Relaxed structures from a DFT study of the aqueous oxidation of the Si-Si bond of SiH2(SiH3)-SiH3 (a cluster model of silicon) by H2O2 with HF; 3 further explicit waters, its parts already together, one-step oxidation

They can include metastable forms and fragments. Learned potentials proposed many of the starting structures.

The reactants' complex (1 F, 17 H, 5 O and 3 Si atoms, singlet), relaxed in B3LYP-D4 in a continuum of water:
26
pbc="F F F"
Si 2.571 -1.14 -0.672
Si 0.991 -1.435 1.04
Si 1.45 -0.003 2.842
O -2.859 1.732 0.743
O -1.651 1.535 1.506
F -3.429 -0.756 -0.126
O -1.973 -1.543 -1.853
O 0.185 2.12 -0.432
O -0.293 0.381 -2.537
H 2.211 -1.921 -1.884
H 2.673 0.296 -1.042
H 3.906 -1.594 -0.2
H 1.043 -2.848 1.509
H -0.376 -1.173 0.524
H 2.783 -0.324 3.418
H 0.43 -0.14 3.916
H 1.469 1.411 2.384
H -2.785 -1.105 -0.868
H 1.106 2.047 -0.132
H -1.428 -2.273 -1.519
H -3.069 0.82 0.43
H -1.328 -0.815 -2.106
H 0.086 3.045 -0.71
H -0.947 1.749 0.841
H -0.644 0.914 -3.266
H -0.123 1.02 -1.806

The products' complex (1 F, 17 H, 5 O and 3 Si atoms, singlet), relaxed in B3LYP-D4 in a continuum of water:
26
pbc="F F F"
Si -1.82 -1.497 -2.221
Si -1.916 0.776 -1.632
Si -1.64 0.713 1.468
O 1.214 -1.998 0.632
O -1.254 1.021 -0.118
F 2.488 1.966 1.723
O 1.436 1.857 -0.421
O 2.133 -0.496 -1.442
O 1.901 -0.476 2.806
H -0.412 -1.932 -2.412
H -2.435 -2.327 -1.151
H -2.568 -1.712 -3.488
H -3.324 1.253 -1.614
H -1.132 1.613 -2.572
H -3.034 1.149 1.726
H -1.513 -0.738 1.737
H -0.692 1.478 2.305
H 0.252 -2.115 0.642
H 0.476 1.722 -0.282
H 2.101 0.429 2.48
H 1.734 1.005 -0.857
H 2.026 1.927 0.785
H 1.623 -0.71 -2.238
H 1.769 -1.09 -0.734
H 1.414 -1.457 1.438
H 1.176 -0.36 3.438
